Relaxed surfaces of Ca4IrO6 (R-3c)

Miller indices refer to the conventional cell with roughly a = 9.3 Å, c = 11.2 Å. A slab's termination, or an adsorbate's site, needn't be the most stable one. Unless it was free, the lattice is the bulk crystal's, which may come from another functional.

A (11-20) slab (24 Ca, 6 Ir and 36 O atoms, net moment 6 μB), relaxed in r2SCAN:
66
Lattice="6.5139 0 0 -0.1811 9.1703 0 0 0 27.7861" pbc="T T F"
O 0.275 5.792 7.624
O 2.55 8.151 7.629
Ca 0.834 0.73 7.802
Ca 2.166 4.042 7.793
Ca 4.669 6.972 8.131
O 2.752 1.849 8.264
O 0.249 2.921 8.26
O 5.263 0.077 8.582
O 4.253 4.693 8.574
Ca 4.757 2.384 9.044
Ir 3.263 0.083 9.178
Ir 6.253 4.69 9.171
Ca 1.411 6.972 9.2
O 1.345 0.017 9.901
O 1.657 4.758 9.888
O 5.904 6.369 10.218
O 3.43 7.576 10.227
Ca 1.494 2.395 10.579
O 3.743 1.171 10.814
O 5.762 3.602 10.804
Ca 3.792 5.256 10.912
Ca 5.541 8.68 10.927
Ca 0.537 5.328 12.188
Ca 2.266 8.635 12.183
O 0.364 1.232 12.272
O 2.604 3.546 12.267
Ca 4.739 2.404 12.547
O 2.694 6.35 12.792
O 0.126 7.592 12.811
O 4.485 0.051 13.305
O 4.994 4.761 13.286
Ir 6.412 0.119 13.893
Ca 1.466 2.421 13.932
Ir 3.064 4.704 13.893
Ca 4.662 6.988 13.854
O 1.824 0.188 14.481
O 1.134 4.648 14.5
O 6.002 1.817 14.975
O 3.435 3.058 14.994
Ca 1.39 7.004 15.239
O 3.524 5.862 15.519
O 5.764 8.177 15.514
Ca 3.862 0.774 15.603
Ca 5.591 4.08 15.598
Ca 0.588 0.729 16.86
Ca 2.336 4.153 16.874
O 0.367 5.806 16.982
O 2.385 8.237 16.973
Ca 4.634 7.014 17.207
O 2.698 1.832 17.559
O 0.225 3.04 17.568
O 4.964 0.221 17.886
O 4.471 4.65 17.898
Ir 3.047 0.155 18.608
Ca 4.717 2.436 18.586
Ir 6.389 4.719 18.615
Ca 1.371 7.024 18.743
O 1.047 0.161 19.204
O 1.876 4.715 19.212
O 5.879 6.487 19.526
O 3.377 7.56 19.522
Ca 1.46 2.437 19.655
Ca 3.962 5.366 19.993
Ca 5.294 8.679 19.985
O 3.579 1.258 20.158
O 5.853 3.616 20.162

A (01-12) slab (24 Ca, 6 Ir and 36 O atoms, net moment 6 μB), relaxed in r2SCAN with the first 26 atoms held:
66
Lattice="6.5139 0 0 -0.1022 9.3705 0 0 0 28.7873" pbc="T T F"
Ca 1.421 0.159 12.082
Ca 4.654 1.448 12.095
Ca 1.356 3.529 12.095
Ca 4.589 4.818 12.108
O 0.045 5.905 12.714
O 3.296 8.485 12.681
O 2.519 1.809 13.298
O 5.741 3.191 13.285
Ca 2.205 6.55 13.744
Ca 5.439 7.839 13.756
O 4.267 5.465 14.318
O 0.961 8.974 14.316
Ir 2.985 0.175 14.387
Ir 6.191 4.86 14.387
O 4.907 0.747 14.459
O 1.602 4.255 14.456
Ca 0.43 1.881 15.018
Ca 3.663 3.17 15.031
O 0.127 6.53 15.49
O 3.35 7.911 15.476
O 2.573 1.235 16.093
O 5.824 3.816 16.06
Ca 4.55 0.191 16.693
Ca 1.279 4.902 16.667
Ca 4.512 6.191 16.68
Ca 1.214 8.273 16.68
Ca 4.725 6.02 7.879
Ca 1.461 8.309 7.868
O 0.628 1.156 8.185
O 3.845 3.806 8.207
O 5.957 7.771 8.538
O 2.701 6.561 8.555
Ca 2.549 1.992 9.208
Ca 5.793 2.95 9.197
O 4.486 0.742 9.608
O 1.159 4.238 9.612
Ir 6.37 0.129 9.709
Ir 3.043 4.834 9.721
O 4.964 5.513 10.001
O 1.692 8.848 9.975
Ca 0.493 6.503 10.437
Ca 3.742 7.84 10.443
O 0.24 1.759 10.924
O 3.455 3.206 10.93
O 2.585 5.847 11.43
O 5.844 8.479 11.415
O 0.027 1.205 17.375
O 3.27 3.907 17.362
O 2.377 6.569 17.865
O 5.603 7.914 17.861
Ca 2.158 1.939 18.522
Ca 5.391 3.143 18.56
O 4.18 0.754 18.836
O 0.877 4.378 18.824
Ir 6.09 0.156 19.047
Ir 2.777 4.956 19.042
O 4.725 5.568 19.275
O 1.434 8.92 19.274
Ca 0.321 6.624 19.494
Ca 3.564 7.872 19.497
O 0.099 1.746 20.12
O 3.325 3.372 20.108
O 2.36 6.183 20.727
O 5.609 8.302 20.726
Ca 0.902 0.153 21.31
Ca 4.07 4.985 21.318

A (12-32) slab (32 Ca, 8 Ir and 48 O atoms, net moment 8 μB), relaxed in r2SCAN:
88
Lattice="9.1841 0 0 -0.2009 11.3524 0 0 0 25.7261" pbc="T T F"
Ca 6.689 3.212 7.282
O 8.806 2.486 7.675
O 7.584 5.222 7.737
O 4.892 2.194 7.943
O 1.238 4.889 7.994
Ca -0.036 6.868 8.041
O 7.154 10.57 8.142
Ca 1.902 1.942 8.244
Ca 5.241 0.118 8.53
O 0.596 11.336 8.531
Ir 8.879 4.072 8.825
Ir 8.617 9.708 8.828
O 1.245 8.447 9.12
O 7.616 8.03 9.345
Ca 3.536 7.709 9.532
O 4.293 5.362 9.633
O 7.254 3.368 9.739
Ca 6.594 5.922 9.717
Ca 8.371 1.211 9.773
O 0.906 2.949 10.043
O 4.173 9.823 9.959
Ca 1.948 10.446 10.033
O 3.276 1.166 10.064
Ca 2.056 4.922 10.132
Ca 4.998 2.934 10.192
O 8.939 5.59 10.203
O 6.18 0.651 10.502
O 8.977 9.914 10.76
Ca 6.483 9.385 10.936
O 5.284 7.463 11.185
Ca 0.264 7.602 11.298
Ir 4.402 0.057 11.361
O 2.51 6.861 11.367
Ir 4.25 5.797 11.636
O 6.001 4.779 11.862
Ca 2.082 2.079 12.026
Ca 8.265 4.039 11.989
O 8.92 1.373 12.116
O 3.177 4.159 12.053
O 2.511 10.751 12.258
O 4.444 1.651 12.628
Ca 6.677 1.011 12.693
Ca 3.535 8.599 12.774
O 5.269 10.362 12.757
Ca 6.496 6.724 13.033
O 7.704 8.726 12.969
Ca 0.253 10.489 12.952
O 8.73 6.084 13.098
O 1.278 8.337 13.468
O 4.253 6.363 13.611
O 0.812 3.576 13.674
Ca 4.908 3.697 13.737
Ca 1.907 5.656 13.7
O 7.172 2.956 13.864
Ir 8.923 1.938 14.09
Ca 3.725 0.134 14.428
O 1.479 0.874 14.359
Ir 8.771 7.679 14.365
O 7.889 0.272 14.541
Ca 6.489 9.703 14.79
O 3.995 9.174 14.966
O 6.994 7.084 15.224
O 4.235 2.145 15.523
Ca 8.176 4.802 15.535
Ca 1.933 2.814 15.594
O 3.083 4.787 15.683
O 0.713 6.57 15.662
Ca 1.84 8.642 15.693
O 8.799 9.265 15.767
Ca 6.579 1.814 16.009
O 5.919 4.368 15.987
Ca 4.802 6.525 15.953
O 8.881 2.374 16.093
Ca 0.453 0.026 16.194
O 5.357 11.058 16.381
O 2.543 10.641 16.606
Ir 4.294 3.664 16.901
Ir 4.356 9.38 16.898
Ca 7.933 7.618 17.196
O 3.193 7.752 17.195
Ca 2.087 5.793 17.482
O 5.818 8.518 17.584
Ca 4.026 0.867 17.685
O 2.752 2.846 17.732
O 8.282 5.541 17.783
O 5.59 2.513 17.989
O 4.367 5.25 18.051
Ca 6.484 4.524 18.444

A (10-11) slab (16 Ca, 4 Ir and 24 O atoms, net moment 4 μB), relaxed in r2SCAN with the first 16 atoms held:
44
Lattice="6.5139 0 0 -0.0395 6.5137 0 0 0 27.6043" pbc="T T F"
O 5.818 0.163 11.427
Ca 0.355 4.554 12.034
O 3.251 0.981 12.313
O 4.808 3.379 12.39
Ir 2.883 2.901 12.766
O 0.959 2.422 13.143
O 2.516 4.82 13.22
Ca 5.411 1.247 13.499
O 6.462 5.639 14.106
Ca 2.131 0.34 14.415
Ca 4.485 4.475 14.415
O 3.333 2.491 14.725
Ca 1.204 3.569 15.332
O 4.128 6.442 15.611
O 0.042 1.5 15.688
Ir 6.05 6.086 16.064
O 0.336 5.566 7.666
Ca 4.733 4.522 7.772
Ca 2.219 0.706 8.123
O 3.27 2.852 8.09
Ca 1.365 3.776 8.919
O 4.222 6.476 8.918
O 0.325 1.669 9.093
Ir 6.199 6.235 9.439
O 5.663 4.305 9.832
Ca 4.571 2.248 10.048
O 1.597 5.899 10.047
O 2.444 3.296 10.849
Ca 3.669 5.449 11.098
Ca 1.264 1.32 11.179
O 5.612 4.143 16.397
O 1.463 5.7 16.489
Ca 4.397 2.108 16.737
O 2.329 3.115 17.341
Ca 1.205 1.103 17.743
Ca 3.507 5.438 17.822
O 5.715 0.018 18.088
Ca 0.072 4.393 18.537
O 3.237 1.097 18.73
O 4.517 3.514 18.985
Ir 2.588 3.009 19.284
O 0.689 2.386 19.534
O 2.091 4.768 19.681
Ca 5.177 1.492 19.781

A (01-12) slab (24 Ca, 6 Ir and 36 O atoms, net moment 6 μB), relaxed in r2SCAN:
66
Lattice="6.5139 0 0 -0.1022 9.3705 0 0 0 28.7744" pbc="T T F"
Ca 4.96 0.44 7.472
Ca 4.544 6.009 7.835
O 0.22 1.414 8.158
O 3.719 3.705 8.18
O 5.518 7.952 8.438
O 2.591 6.4 8.727
Ca 2.234 1.959 9.318
Ca 5.643 3.125 9.427
O 4.369 0.831 9.555
Ir 6.315 0.147 9.728
O 1.155 4.146 9.747
Ir 3.057 4.773 9.752
O 5.032 5.44 9.884
O 1.601 8.907 9.95
Ca 0.598 6.563 10.132
Ca 3.657 7.916 10.339
O 0.273 1.714 10.952
O 3.562 3.207 10.959
O 2.617 5.816 11.433
O 5.766 8.448 11.364
Ca 1.34 0.088 12.129
Ca 4.645 1.472 12.126
Ca 1.427 3.575 12.124
Ca 4.662 4.946 12.089
O 3.274 8.493 12.699
O 0.094 5.976 12.762
O 5.796 3.259 13.219
O 2.495 1.787 13.291
Ca 2.191 6.542 13.743
Ca 5.406 7.839 13.773
O 4.25 5.491 14.295
Ir 2.985 0.175 14.387
O 4.936 0.808 14.418
Ir 6.191 4.86 14.387
O 0.933 8.913 14.357
O 1.619 4.23 14.479
Ca 0.463 1.881 15.002
Ca 3.678 3.178 15.031
O 3.374 7.934 15.483
O 0.072 6.462 15.556
O 5.775 3.745 16.013
O 2.595 1.227 16.075
Ca 4.63 0.261 16.645
Ca 1.223 8.249 16.648
Ca 1.207 4.774 16.685
Ca 4.442 6.146 16.65
O 3.252 3.905 17.342
O 0.102 1.272 17.41
O 2.307 6.514 17.816
O 5.596 8.007 17.822
Ca 2.212 1.804 18.436
Ca 5.27 3.157 18.643
O 4.268 0.814 18.824
O 0.837 4.281 18.89
Ir 6.169 0.202 19.047
Ir 2.812 4.948 19.022
O 4.714 5.574 19.027
O 1.499 8.889 19.22
Ca 0.226 6.595 19.348
Ca 3.634 7.761 19.456
O 3.278 3.32 20.047
O 0.35 1.768 20.336
O 2.15 6.015 20.594
O 5.648 8.307 20.616
Ca 1.325 3.711 20.939
Ca 0.909 9.28 21.303

A (21-34) slab (40 Ca, 10 Ir and 60 O atoms, net moment 10 μB), relaxed in r2SCAN:
110
Lattice="6.5139 0 0 -0.0233 20.7593 0 0 0 26.7516" pbc="T T F"
O 5.639 17.827 7.901
O 0.191 0.023 8.433
Ca 0.685 16.368 8.748
O 2.582 14.949 8.849
Ca 1.408 12.801 8.936
Ca 1.503 3.341 9.107
O 1.062 8.17 9.125
O 2.236 10.696 9.087
Ca 4.548 13.964 9.138
O 1.623 18.428 9.141
Ca 3.732 17.516 9.172
Ir 6.201 19.147 9.226
O 3.462 2.469 9.27
Ir 2.808 8.803 9.351
O 5.823 12.122 9.385
O 4.31 19.734 9.549
Ca 2.262 0.018 9.596
O 3.385 6.844 9.676
O 4.606 9.413 9.652
Ca 4.302 4.788 10.097
O 6.468 14.744 10.126
Ca 5.338 1.137 10.166
Ca 0.209 10.111 10.26
O 5.8 17.574 10.46
O 0.873 2.085 10.761
O 2.232 4.498 10.911
Ca 1.396 6.676 10.966
O 0.186 20.123 11.004
Ca 3.628 11.171 11.086
O 1.606 12.485 11.147
Ir 6.142 13.002 11.216
Ir 2.847 2.542 11.285
Ca 4.678 7.795 11.263
O 2.572 8.933 11.252
O 4.194 13.532 11.315
O 3.201 16.905 11.357
Ca 1.253 18.161 11.421
O 5.773 5.784 11.509
Ca 2.176 14.756 11.473
O 3.405 0.586 11.622
O 4.755 3.109 11.758
Ca 5.371 15.86 12.039
Ca 4.551 19.235 11.977
O 5.758 11.258 12.225
O 0.075 8.411 12.375
Ca 0.307 3.772 12.577
Ca 1.255 0.401 12.899
O 6.489 13.865 13.03
O 0.884 16.572 13.038
Ca 3.526 4.827 13.233
O 2.368 19.058 13.197
O 2.383 2.647 13.297
O 1.528 6.092 13.294
Ca 1.194 11.848 13.297
Ir 6.089 6.692 13.376
Ir 2.82 17.071 13.376
Ca 4.47 1.536 13.454
O 4.136 7.291 13.458
Ca 2.138 8.557 13.518
O 3.281 10.737 13.455
O 3.273 15.085 13.555
O 4.757 17.571 13.713
O 5.666 20.278 13.722
Ca 4.409 12.982 13.853
Ca 5.357 9.611 14.174
O 5.589 4.972 14.377
O 6.42 2.126 14.527
Ca 0.27 18.283 14.712
Ca 1.09 14.908 14.775
O 0.909 10.275 14.993
O 2.259 12.798 15.13
O 6.405 7.6 15.243
Ca 4.388 15.982 15.331
Ca 3.465 19.387 15.279
O 2.439 17.238 15.395
O 1.447 20.611 15.437
Ir 6.036 0.382 15.535
O 3.092 4.451 15.5
Ca 0.986 5.589 15.488
Ir 2.818 10.842 15.466
O 4.059 0.898 15.605
Ca 2.036 2.212 15.665
O 5.454 14.02 15.748
Ca 4.268 6.707 15.786
O 3.432 8.886 15.841
O 4.791 11.299 15.99
O 6.355 16.569 16.291
Ca 5.455 3.272 16.492
Ca 0.326 12.247 16.585
O 5.687 19.399 16.625
Ca 1.362 8.595 16.654
O 1.058 3.971 17.1
O 2.279 6.54 17.076
Ca 3.402 13.365 17.155
O 1.331 14.409 17.203
O 6.355 1.262 17.366
Ir 2.856 4.58 17.401
O 2.202 10.915 17.482
Ir 5.954 14.996 17.526
O 4.603 5.214 17.627
Ca 4.162 10.042 17.645
O 4.018 15.715 17.61
Ca 1.909 16.627 17.579
Ca 1.092 20.179 17.614
O 3.428 2.688 17.665
Ca 4.256 0.583 17.815
O 3.059 19.194 17.902
Ca 4.956 17.775 18.003
O 5.473 13.361 18.319
O 0.002 16.316 18.851

A (31-42) slab (40 Ca, 10 Ir and 60 O atoms, net moment 10 μB), relaxed in r2SCAN:
110
Lattice="6.5139 0 0 -0.26 20.4893 0 0 0 27.3795" pbc="T T F"
O 1.873 20.284 7.637
Ca 1.011 18.329 8.381
Ca 0.456 1.135 8.509
O 6.273 12 8.786
O 4.906 0.232 9.012
O 4.075 10.482 9.134
O 5.91 17.1 9.219
Ir 2.709 20.371 9.383
O 2.477 1.875 9.462
Ca 3.826 16.253 9.478
O 3.006 18.349 9.542
Ir 5.874 10.305 9.646
Ca 4.334 12.751 9.593
O 2.438 14.227 9.591
O 0.002 2.901 9.873
Ca 1.034 7.806 9.895
Ca 2.031 4.026 9.987
O 0.803 19.964 10.026
O 1.309 9.984 10.333
Ca 4.499 2.03 10.419
Ca 1.268 12.291 10.396
O 0.388 5.743 10.543
O 5.527 8.511 10.549
Ca 0.442 15.586 10.562
Ca 5.263 19.048 10.631
O 4.146 4.368 10.956
O 4.838 14.648 10.987
O 3.454 0.085 11.344
Ca 3.447 9.899 11.306
O 5.831 11.243 11.364
Ir 6.112 4.039 11.478
O 2.538 16.28 11.491
Ca 4.668 6.654 11.579
Ir 2.889 14.286 11.599
Ca 1.28 1.32 11.708
O 2.521 7.707 11.657
O 3.244 12.29 11.711
Ca 2.013 18.5 11.853
O -0.074 17.265 12.051
O 1.493 3.692 12.163
O 0.964 13.888 12.164
O 5.532 2.355 12.48
Ca 0.304 9.472 12.538
Ca 1.367 5.962 12.629
Ca 4.473 16.257 12.705
O -0.105 20.036 12.694
Ca 5.396 12.954 12.9
O 4.088 18.491 13.095
O 5.81 5.062 13.18
O 4.822 8.395 13.291
Ca 4.525 0.435 13.445
Ca 3.683 3.737 13.439
O 2.474 10.041 13.504
O 3.375 14.463 13.607
Ir 2.883 8.054 13.69
Ir 6.01 18.299 13.69
O 2.392 1.645 13.772
O 3.293 6.067 13.876
Ca 2.084 12.371 13.941
Ca 1.241 15.673 13.935
O 0.945 7.713 14.088
O -0.044 11.046 14.2
O 1.418 18.106 14.285
Ca 0.37 3.154 14.479
O 5.612 16.562 14.686
Ca 1.033 20.341 14.675
Ca 5.462 6.636 14.842
Ca 4.399 10.146 14.75
O 0.234 13.754 14.899
O 4.802 2.22 15.216
O 4.273 12.416 15.216
O 5.58 19.332 15.328
Ca 3.493 18.097 15.526
O 2.522 3.818 15.668
O 3.246 8.401 15.723
Ca 4.487 14.789 15.671
Ir 2.878 1.822 15.78
Ca 1.099 9.454 15.8
Ir 6.168 12.069 15.902
O 2.968 20.317 15.888
O 6.449 4.865 16.016
O 2.312 16.023 16.035
Ca 2.319 6.209 16.074
O 0.928 1.461 16.393
O 1.62 11.74 16.423
Ca 0.243 17.55 16.749
Ca 5.324 0.522 16.817
O 0.24 7.597 16.83
O 5.378 10.366 16.836
Ca 4.498 3.817 16.984
O 4.457 6.124 17.047
Ca 1.267 14.078 16.96
Ca 3.735 12.082 17.392
O 4.703 16.634 17.353
Ca 4.732 8.302 17.485
O 5.764 13.207 17.507
Ir 6.406 5.803 17.734
O 3.328 1.881 17.789
Ca 1.432 3.357 17.787
O 2.5 18.248 17.837
O 3.289 14.233 17.918
Ca 1.68 20.345 17.901
Ir 2.797 16.226 17.997
O 1.691 5.626 18.246
O 6.11 19.498 18.161
O 0.86 15.876 18.368
O 6.007 4.108 18.593
Ca 5.31 14.973 18.871
Ca 4.495 18.268 18.999
O 3.634 16.313 19.742

A (11-23) slab (32 Ca, 8 Ir and 48 O atoms, net moment 10 μB), relaxed in r2SCAN with the first 34 atoms held:
88
Lattice="6.5139 0 0 -0.0627 14.7292 0 0 0 26.8238" pbc="T T F"
Ca 1.46 2.411 11.394
O 3.437 1.232 11.638
Ca 4.694 3.632 11.807
Ca 0.509 8.958 11.803
O 1.681 11.389 12.009
Ca 2.284 13.792 12.046
Ir 6.27 11.986 12.131
Ca 3.742 10.179 12.217
O 4.346 12.582 12.254
Ca 5.58 0.284 12.459
Ca 1.395 5.61 12.455
O 2.652 8.01 12.624
Ca 4.629 6.831 12.869
O 2.558 3.601 13.063
O 1.103 1.188 13.344
O 5.903 10.473 13.396
O 5.781 4.918 13.48
Ir 3.025 1.709 13.589
O 0.206 13.229 13.699
O 4.946 2.23 13.835
O 0.084 7.675 13.783
O 3.429 14.546 14.116
Ca 1.358 11.316 14.31
O 3.335 10.137 14.555
Ca 0.469 3.134 14.72
Ca 4.591 12.537 14.724
O 1.641 5.565 14.925
Ir 6.231 6.162 15.048
Ca 2.245 7.968 14.962
Ca 3.703 4.355 15.133
O 4.306 6.758 15.17
Ca 5.478 9.189 15.376
Ca 1.293 14.515 15.372
O 2.612 2.186 15.541
O 2.281 0.518 7.883
Ca 1.44 7.566 8.117
O 1.042 12.874 8.127
Ir 2.812 13.497 8.137
O 0.625 5.185 8.164
O 0.203 9.227 8.191
O 4.578 14.307 8.449
O 3.462 11.69 8.463
O 3.637 7.183 8.696
Ca 0.285 0.177 8.831
Ca 4.689 9.453 8.923
O 4.703 3.966 9.043
Ca 3.851 1.7 9.133
Ir 0.1 3.557 9.113
Ca 2.763 5 9.097
Ca 1.314 10.878 9.202
O 1.987 2.949 9.306
Ca 5.612 6.192 9.699
Ca 4.912 12.623 9.887
O 6.032 1.867 10.217
O 2.659 9.386 10.198
O 1.18 7 10.419
O 5.834 10.726 10.587
Ir 3.076 7.555 10.667
O 0.179 4.321 10.918
O 0.167 13.66 10.942
O 4.987 8.074 10.98
O 3.585 5.633 11.193
Ca 4.602 1.005 15.728
O 2.426 12.568 15.961
O 0.98 10.125 16.214
O 5.77 13.938 16.307
O 5.865 4.631 16.43
O 0.223 7.363 16.502
Ir 2.896 10.671 16.512
O -0.003 1.786 16.809
O 4.795 11.287 16.888
O 3.488 8.884 16.962
Ca 1.5 5.472 17.371
Ca 0.36 12.089 17.541
O 3.11 3.928 17.6
Ca 2.139 1.904 17.711
Ca 4.537 7.009 17.759
O 1.38 14.339 17.897
O 4.175 0.923 18.026
Ca 5.093 3.213 17.974
Ca 3.384 13.25 18.038
Ir 6.049 0.135 18.062
Ca 1.203 8.633 18.202
O 2.33 11.146 18.447
O 2.498 6.916 18.561
Ca 4.313 10.006 18.876
O 5.698 8.474 18.989
O 5.495 13.414 19.13

A (10-14) slab (32 Ca, 8 Ir and 48 O atoms, net moment 5.1 μB), relaxed in r2SCAN with the first 36 atoms held:
88
Lattice="9.2399 0 0 0 11.4708 0 0 0 25.6365" pbc="T T F"
O 6.234 0.841 10.836
O 0.608 5.061 10.818
O 3.006 6.576 10.836
O 8.632 10.796 10.818
Ca 1.661 0.277 10.892
Ca 7.578 6.012 10.892
O 3.592 1.804 11.174
O 5.648 7.539 11.174
Ir 4.62 0.2 11.841
Ca 0.026 3.067 11.841
Ca 5.891 3.067 11.841
Ir 4.62 5.935 11.841
Ca 3.349 8.803 11.841
Ca 9.214 8.803 11.841
O 3.592 4.331 12.508
O 5.648 10.066 12.508
Ca 7.578 0.122 12.791
O 6.234 5.294 12.846
Ca 1.661 5.858 12.791
O 3.006 11.029 12.846
O 0.608 1.074 12.864
O 8.632 6.809 12.864
O 5.228 1.304 13.459
Ca 2.958 2.255 13.532
O 7.626 2.819 13.477
O 4.012 7.039 13.459
Ca 6.281 7.991 13.532
O 1.614 8.555 13.477
O 1.028 3.782 13.814
O 8.212 9.518 13.814
Ir 0 2.178 14.481
Ca 4.594 5.046 14.481
Ca 7.969 5.046 14.481
Ir 0 7.913 14.481
Ca 1.271 10.781 14.481
Ca 4.646 10.781 14.481
Ca 1.746 2.429 7.72
Ca 7.493 8.164 7.72
O 8.4 2.851 7.771
O 0.84 8.586 7.771
O 3.999 2.82 8.199
O 5.241 8.555 8.199
O 1.549 4.681 8.29
O 7.691 10.416 8.29
Ca 6.348 3.927 8.422
Ca 2.892 9.662 8.422
O 7.908 5.672 8.557
O 1.332 11.407 8.557
Ca 8.268 1.028 9.203
Ca 4.602 1.069 9.235
Ir 9.131 4.048 9.16
Ca 0.972 6.763 9.203
Ca 4.638 6.805 9.235
Ir 0.109 9.784 9.16
O 0.996 2.439 9.86
O 8.244 8.174 9.86
Ca 2.974 3.911 10.152
O 5.193 4.831 10.188
Ca 6.266 9.647 10.152
O 4.047 10.566 10.188
O 7.589 3.363 10.298
O 1.651 9.098 10.298
O 8.167 0.589 15.334
Ca 6.363 2.222 15.324
O 1.073 6.325 15.334
Ca 2.876 7.957 15.324
O 4.046 3.081 15.467
O 5.194 8.817 15.467
O 1.631 1.49 15.585
O 7.609 7.225 15.585
Ca 1.796 4.166 16.018
Ca 7.444 9.901 16.018
O 8.758 3.322 16.138
O 6.16 4.692 16.068
O 0.482 9.058 16.138
O 3.08 10.428 16.068
O 3.67 5.596 16.457
O 5.57 11.331 16.457
Ca 3.502 1.2 16.847
Ca 5.738 6.935 16.847
Ca 9.205 1.465 17.093
Ca 0.035 7.201 17.093
Ir 4.682 3.974 17.3
Ir 4.558 9.709 17.3
O 2.975 3.261 17.857
O 6.265 8.996 17.857
O 5.724 3.827 18.665
O 3.516 9.562 18.665
